Relaxed structures from a DFT study of an O vacancy near the interface of amorphous HfO2 on amorphous InGaZn4O7

They can include metastable forms and reference structures, such as a clean host or a free molecule. Learned potentials proposed many of the starting structures, and made any amorphous part.

A periodic cell (Ga11Hf40In11O156Zn44, charge +2), relaxed in HSE06:
262
Lattice="11 0 0 0 11 0 0 0 26.5684" pbc="T T T"
O 4.397 8.525 0.014
O 10.932 7.059 0.523
O 2.935 6.373 0.57
In 1.484 2.496 0.831
O 6.728 8.922 0.93
O 9.71 9.448 0.888
Zn 7.327 7.072 1.1
Zn 0.12 10.769 1.068
O 1.891 9.944 1.217
O 6.157 5.511 1.303
Zn 2.871 8.319 1.337
Zn 5.877 1.738 1.429
O 1.225 4.447 1.404
O 5.139 10.925 1.479
In 7.96 10.45 1.571
Zn 4.4 5.984 1.949
O 10.859 1.549 2.01
Zn 3.294 0.022 2.112
Zn 10.157 7.852 2.182
O 7.807 1.383 2.256
O 2.609 1.825 2.449
Zn 5.499 9.124 2.523
O 5.376 3.191 2.574
O 8.873 4.075 2.686
Zn 6.895 4.327 2.702
Ga 9.283 2.315 2.757
O 8.412 7.195 2.778
O 4.165 7.784 2.807
Zn 1.44 5.141 3.156
O 3.424 5.399 3.583
O 0.097 6.485 3.647
O 7.017 9.919 3.581
Zn 0.964 1.818 3.721
In 3.717 3.182 3.725
O 10.238 9.144 3.923
O 3.951 10.545 3.982
In 9.026 5.655 4.124
Zn 5.747 0.2 4.407
O 1.705 3.513 4.396
Zn 8.191 8.617 4.404
O 9.941 1.844 4.495
O 7.069 4.843 4.617
Ga 3.583 7.029 4.571
O 2.161 8.335 4.591
Zn 10.111 10.91 4.742
Ga 0.376 7.923 4.782
O 4.987 2.06 5.048
O 1.265 0.288 5.113
Ga 2.722 10.01 5.181
Zn 6.345 3.344 5.515
O 5.036 7.392 5.639
O 8.261 7.153 5.67
Zn 1.046 4.653 5.896
O 10.04 4.931 5.856
Zn 6.493 6.131 6.047
Zn 9.558 3.032 6.096
O 8.898 10.409 6.155
O 2.37 6.062 6.271
O 5.997 10.842 6.394
O 0.06 7.908 6.589
Ga 1.176 1.317 6.678
Zn 5.357 8.963 6.732
Zn 4.658 1.3 6.791
O 7.757 2.405 6.753
O 0.46 2.968 6.927
O 5.367 4.523 6.914
O 3.285 9.492 6.897
Ga 7.672 0.495 6.967
In 9.458 6.529 7.318
O 2.844 1.115 7.439
Zn 10.172 9.543 7.394
Zn 3.691 5.277 7.502
Zn 1.968 7.631 7.563
O 0.134 0.256 7.764
O 7.663 5.484 8.016
O 6.344 8.326 8.345
In 6.587 3.643 8.438
O 5.235 2.018 8.525
Ga 2.65 10.442 8.496
Zn 0.637 3.88 8.723
O 7.687 0.25 8.781
O 10.693 5.583 8.751
O 9.39 8.381 8.802
O 2.604 4.146 8.924
O 3.486 6.881 8.862
O 1.473 9.05 8.885
Zn 3.313 2.349 9.229
Zn 4.627 8.354 9.415
Ga 0.251 0.907 9.491
Zn 5.745 0.514 9.616
In 6.738 6.454 9.58
O 4.189 10.24 9.63
O 10.71 2.585 9.841
In 7.715 9.338 9.835
O 2.053 0.75 9.871
O 5.346 4.919 10.068
In 10.934 8.932 10.317
O 7.347 3.113 10.432
Zn 8.235 1.336 10.477
In 3.295 5.519 10.468
Ga 10.261 5.924 10.473
O 10.134 10.865 10.459
O 6.066 7.991 10.827
O 8.41 6.133 10.893
O 4.041 2.124 11.075
O 6.888 10.956 11.12
O 0.478 7.127 11.161
Zn 5.548 3.366 11.388
Zn 8.403 4.271 11.631
O 8.931 8.889 11.568
In 3.335 10.991 11.555
O 10.39 4.564 11.731
Zn 10.742 2.638 11.797
O 1.598 9.827 12.01
O 2.27 4.657 12.109
O 3.676 6.94 12.116
O 9.064 1.596 12.319
Zn 2.01 7.969 12.257
Zn 9.446 10.619 12.334
Zn 2.704 2.715 12.397
Zn 8.303 7.364 12.547
Ga 5.173 7.955 12.476
O 4.723 9.726 12.654
O 1.004 1.848 13.008
Zn 6.391 10.777 12.981
Zn 0.532 5.512 13.068
O 5.124 4.063 13.203
O 6.507 7.104 13.445
O 3.707 0.951 13.467
O 8.148 4.117 13.577
O 6.475 1.642 13.729
Zn 3.455 5.153 13.652
Zn 1.054 10.865 13.723
Ga 8.207 2.271 13.853
O 9.526 6.639 13.914
O 1.314 7.199 13.908
Zn 6.473 5.147 13.987
O 10.168 10.043 14.064
O 2.931 3.219 14.41
Zn 10.602 8.153 14.432
O 7.205 9.649 14.418
O 10.921 4.242 14.598
Zn 4.077 10.293 14.611
Hf 4.769 2.265 14.666
O 4.502 8.259 14.918
Hf 1.108 2.683 14.994
O 2.212 9.785 14.953
O 9.239 1.566 15.188
Hf 9.262 5.171 15.305
O 3.091 5.843 15.465
Hf 2.554 7.807 15.482
Hf 6.524 7.934 15.517
O 0.893 0.839 15.633
O 7.33 5.994 15.615
Hf 8.743 10.416 15.559
O 4.596 0.745 16.061
O 5.118 3.813 16.053
O 8.11 3.739 16.247
O 0.513 8.326 16.246
O 8.749 8.479 16.219
O 7.243 0.622 16.343
O 1.816 3.458 16.77
Hf 1.379 10.364 16.947
O 5.417 6.602 17
Hf 3.453 4.703 17.121
O 9.95 5.825 17.137
O 5.976 9.145 17.052
Hf 8.575 1.952 17.222
Hf 6.6 4.827 17.337
O 2.871 8.856 17.283
O 9.676 0.087 17.378
Hf 5.758 0.145 17.621
Hf 10.202 7.767 17.657
O 1.895 0.847 18.102
O 10.174 2.948 18.055
Hf 4.531 7.972 18.175
O 3.043 6.315 18.319
O 4.993 4.343 18.506
Hf 1.092 2.575 18.559
O 7.579 3.258 18.579
O 0.234 9.536 18.581
O 7.722 5.956 18.712
O 7.586 0.59 18.835
O 8.785 8.6 18.898
O 4.732 9.918 18.943
O 2.563 3.877 19.085
O 5.116 1.54 19.157
Hf 9.258 4.658 19.158
O 0.485 7.081 19.27
Hf 9.366 10.535 19.481
O 5.641 7.431 19.808
O 0.165 4.388 20.02
Hf 1.857 5.701 20.026
Hf 4.307 3.245 20.076
Hf 7.713 7.566 20.241
Hf 1.105 8.809 20.326
O 0.829 1.854 20.43
Hf 7.337 2.029 20.47
O 9.213 1.24 20.62
O 2.462 10.317 20.559
Hf 4.416 10.989 20.551
O 8.729 3.666 20.757
O 2.731 7.557 20.761
O 9.109 6.302 20.854
O 10.885 10.32 20.993
O 5.976 3.499 21.086
O 3.45 1.672 21.234
O 3.495 4.922 21.214
O 8.377 9.53 21.178
O 6.271 0.452 21.314
Hf 10.368 2.751 21.528
Hf 4.713 7.368 21.661
Hf 1.676 0.675 21.884
O 4.761 9.439 21.859
O 0.015 8.003 22.014
O 6.777 7.939 22.11
O 1.252 5.821 22.21
O 5.74 5.872 22.605
Hf 6.649 9.976 22.637
O 7.593 2.348 22.686
Hf 10.009 6.105 22.676
O 1.498 3.044 22.752
Hf 9.967 9.814 22.798
O 10.83 1.095 22.868
Hf 6.46 4.031 23.031
O 10.239 4.087 23.044
O 1.618 9.705 23.03
Hf 2.742 4.49 23.054
O 3.624 7.326 23.359
Hf 1.611 7.643 23.363
O 8.169 5.416 23.5
O 8.317 10.746 23.547
O 4.504 3.444 23.579
O 8.992 7.991 23.608
O 2.326 0.947 23.851
Hf 7.068 7.056 24.089
O 5.719 0.557 24.195
O 6.156 8.887 24.445
Hf 0.505 2.322 24.52
O 0.022 6.711 24.497
Hf 7.71 1.405 24.6
O 2.414 5.625 24.707
O 10.732 9.67 24.738
Zn 9.125 4.026 24.811
Hf 4.064 1.828 24.851
O 9.53 2.031 25.001
O 7.161 3.472 24.982
Hf 1.848 10.338 25.082
O 5.611 6.032 25.212
O 2.11 8.309 25.235
Hf 3.894 7.041 25.42
O 2.364 2.911 25.511
O 10.971 4.053 25.629
Hf 9.88 8.075 25.649
O 3.684 10.973 25.735
O 8.166 7.087 25.879
Hf 5.567 10.117 26.042
O 0.805 0.86 26.053
O 7.283 0.302 26.281
Zn 5.919 4.334 26.29
Hf 1.068 5.597 26.313
O 5.065 2.56 26.377

A periodic cell (Ga11Hf40In11O156Zn44), relaxed in HSE06:
262
Lattice="11 0 0 0 11 0 0 0 26.5684" pbc="T T T"
O 4.422 8.537 0.039
O 2.949 6.359 0.593
O 10.93 7.081 0.568
In 1.527 2.527 0.826
O 9.714 9.488 0.912
O 6.737 8.96 0.97
O 1.93 9.971 1.102
Zn 0.129 10.806 1.105
Zn 7.335 7.101 1.151
O 6.167 5.539 1.283
O 1.184 4.459 1.388
Zn 2.9 8.33 1.388
Zn 5.878 1.782 1.453
O 5.168 10.963 1.494
In 7.968 10.487 1.621
O 10.867 1.585 1.994
Zn 4.423 5.974 1.99
Zn 3.316 0.043 2.107
O 7.805 1.44 2.233
Zn 10.152 7.872 2.236
O 2.63 1.838 2.433
O 5.342 3.262 2.529
Zn 5.512 9.129 2.608
O 8.874 4.116 2.669
Zn 6.897 4.348 2.706
Ga 9.29 2.358 2.759
O 8.402 7.23 2.794
O 4.179 7.782 2.813
Zn 1.424 5.151 3.152
O 3.411 5.398 3.575
O 0.092 6.5 3.638
O 7.035 9.962 3.596
Zn 0.963 1.835 3.711
In 3.721 3.206 3.752
O 10.265 9.162 3.911
O 3.968 10.53 3.949
In 9.01 5.691 4.138
Zn 5.751 0.241 4.411
O 1.687 3.53 4.37
O 9.941 1.862 4.481
O 2.167 8.346 4.533
Zn 8.216 8.721 4.531
O 7.059 4.867 4.607
Ga 3.552 6.99 4.634
Zn 10.145 10.932 4.741
Ga 0.391 7.93 4.779
O 5.007 2.069 5.023
O 1.276 0.297 5.075
Ga 2.73 10.009 5.157
Zn 6.372 3.355 5.526
O 5.051 7.401 5.618
O 8.266 7.175 5.681
Zn 1.047 4.673 5.88
O 10.045 4.951 5.853
Zn 9.568 3.048 6.1
Zn 6.496 6.14 6.077
O 8.873 10.35 6.091
O 2.411 6.086 6.209
O 5.987 10.842 6.387
Ga 1.186 1.331 6.646
O 0.091 7.907 6.584
O 7.773 2.392 6.727
Zn 5.347 8.96 6.73
Zn 4.669 1.327 6.783
Ga 7.68 0.483 6.928
O 0.475 2.986 6.907
O 5.362 4.516 6.904
O 3.27 9.468 6.872
In 9.458 6.536 7.332
O 2.848 1.098 7.403
Zn 10.186 9.541 7.365
Zn 3.688 5.269 7.498
Zn 1.987 7.657 7.548
O 0.09 0.286 7.703
O 7.657 5.495 8.002
O 6.332 8.321 8.345
In 6.608 3.632 8.428
O 5.222 2.023 8.529
Ga 2.66 10.447 8.47
O 7.702 0.246 8.746
Zn 0.624 3.88 8.707
O 10.691 5.582 8.767
O 3.453 6.884 8.849
O 9.395 8.383 8.767
O 2.591 4.141 8.903
O 1.46 9.08 8.864
Zn 3.31 2.352 9.22
Ga 0.237 0.909 9.44
Zn 4.619 8.341 9.411
Zn 5.751 0.492 9.568
In 6.718 6.432 9.59
O 4.183 10.236 9.612
O 2.039 0.765 9.837
O 10.676 2.58 9.816
In 7.701 9.324 9.793
O 5.315 4.91 10.086
In 10.918 8.915 10.277
Zn 8.229 1.358 10.42
O 10.139 10.858 10.42
O 7.342 3.125 10.465
In 3.271 5.506 10.453
Ga 10.248 5.915 10.487
O 6.037 7.981 10.843
O 8.398 6.125 10.914
O 4.018 2.113 11.087
O 6.892 10.968 11.089
O 0.469 7.128 11.162
Zn 5.529 3.357 11.373
O 8.908 8.873 11.531
In 3.333 10.995 11.522
Zn 8.384 4.279 11.67
Zn 10.732 2.625 11.758
O 10.375 4.554 11.756
O 1.609 9.829 12.006
O 2.252 4.637 12.119
O 3.669 6.889 12.155
Zn 2.025 7.963 12.206
Zn 9.41 10.617 12.248
O 9.057 1.591 12.297
Zn 2.686 2.708 12.397
Zn 8.251 7.376 12.536
Ga 5.149 7.939 12.49
O 4.681 9.717 12.64
Zn 6.349 10.77 12.922
O 0.976 1.879 13.018
Zn 0.569 5.456 13.051
O 5.119 4.018 13.232
O 3.679 0.944 13.488
O 6.471 7.045 13.459
Zn 3.467 5.172 13.634
O 8.171 4.111 13.651
Zn 1.059 10.895 13.673
O 6.475 1.614 13.765
Ga 8.204 2.259 13.815
O 9.479 6.68 13.927
O 1.331 7.151 13.854
Zn 6.467 5.096 14.015
O 10.173 10.016 13.959
Zn 10.678 8.149 14.259
O 7.116 9.592 14.321
O 2.926 3.23 14.427
Zn 4.03 10.268 14.594
Hf 4.756 2.263 14.658
O 10.923 4.303 14.68
O 4.439 8.225 14.864
Hf 1.104 2.715 15.004
O 2.15 9.764 14.955
O 9.168 1.505 15.175
Hf 9.27 5.261 15.354
Hf 8.683 10.373 15.378
O 3.083 5.802 15.497
Hf 2.527 7.755 15.465
Hf 6.455 7.863 15.507
O 0.899 0.872 15.605
O 7.279 5.917 15.657
O 4.636 0.718 16.051
O 5.141 3.757 16.114
O 8.487 8.377 16.105
O 0.487 8.217 16.171
O 7.322 0.475 16.432
O 8.287 3.797 16.392
O 1.831 3.401 16.802
Hf 1.178 10.293 16.831
O 5.392 6.581 17.039
O 5.849 9.124 16.999
O 9.976 10.342 16.965
Hf 3.487 4.649 17.141
Hf 8.539 1.969 17.21
O 9.874 6.005 17.243
O 2.794 8.738 17.274
Hf 6.657 4.784 17.46
Hf 9.964 8.09 17.462
Hf 5.734 0.108 17.6
O 10.307 2.223 18.006
O 1.94 0.616 18.078
Hf 4.465 7.963 18.166
O 7.269 2.996 18.447
O 3.004 6.248 18.36
Hf 1.198 2.338 18.529
O 5 4.393 18.576
O 0.189 9.377 18.728
O 7.782 0.531 18.856
O 7.717 5.944 18.861
O 8.609 8.659 18.906
O 4.729 9.886 18.953
O 5.059 1.483 19.132
O 2.631 3.765 19.077
Hf 9.662 5.334 19.351
O 0.318 6.843 19.489
Hf 9.38 10.498 19.673
O 5.603 7.471 19.841
O 0.31 4.276 20.006
Hf 1.955 5.611 20.038
Hf 4.34 3.203 20.095
Hf 7.613 7.623 20.276
Hf 7.42 2.09 20.393
O 8.89 3.726 20.362
Hf 1.105 8.724 20.398
O 0.868 1.774 20.45
Hf 4.413 10.983 20.546
O 2.473 10.245 20.62
O 2.774 7.511 20.748
O 9.228 1.227 20.773
O 9.098 6.444 20.979
O 6.028 3.502 21.078
O 10.963 10.303 21.095
O 8.462 9.548 21.23
O 6.313 0.48 21.256
O 3.465 1.64 21.276
O 3.477 4.82 21.269
Hf 10.391 2.812 21.416
Hf 4.715 7.449 21.707
Hf 1.686 0.625 21.934
O 4.761 9.505 21.921
O 0.054 8.018 22.118
O 6.776 8.051 22.15
O 1.285 5.83 22.286
O 5.796 5.93 22.543
O 7.696 2.479 22.654
Hf 6.629 10.1 22.695
O 1.456 3.03 22.759
Hf 10.042 6.175 22.793
O 10.864 1.042 22.932
O 10.188 4.155 22.913
Hf 10.02 9.876 22.905
Hf 6.473 4.08 23.021
Hf 2.707 4.458 23.111
O 1.682 9.686 23.138
O 3.67 7.384 23.419
Hf 1.651 7.639 23.457
O 4.533 3.473 23.574
O 8.189 5.482 23.558
O 8.341 10.811 23.562
O 9.01 8.056 23.686
O 2.346 0.946 23.899
O 5.769 0.617 24.114
Hf 7.089 7.127 24.12
Hf 0.533 2.282 24.526
O 6.182 8.949 24.486
Hf 7.729 1.467 24.613
O 0.024 6.741 24.572
O 2.425 5.673 24.722
Hf 4.096 1.847 24.829
Zn 9.163 4.044 24.759
O 10.768 9.706 24.827
O 9.554 2.067 25.017
O 7.179 3.507 24.971
O 5.636 6.041 25.179
Hf 1.908 10.331 25.19
O 2.119 8.287 25.327
O 2.409 2.958 25.469
O 0.018 4.094 25.535
Hf 3.925 7.037 25.475
Hf 9.874 8.128 25.735
O 3.763 10.994 25.732
O 8.155 7.144 25.919
O 0.85 0.897 26.085
Hf 5.611 10.126 26.11
O 7.321 0.326 26.265
O 5.107 2.561 26.35
Zn 5.952 4.349 26.299
Hf 1.071 5.635 26.329
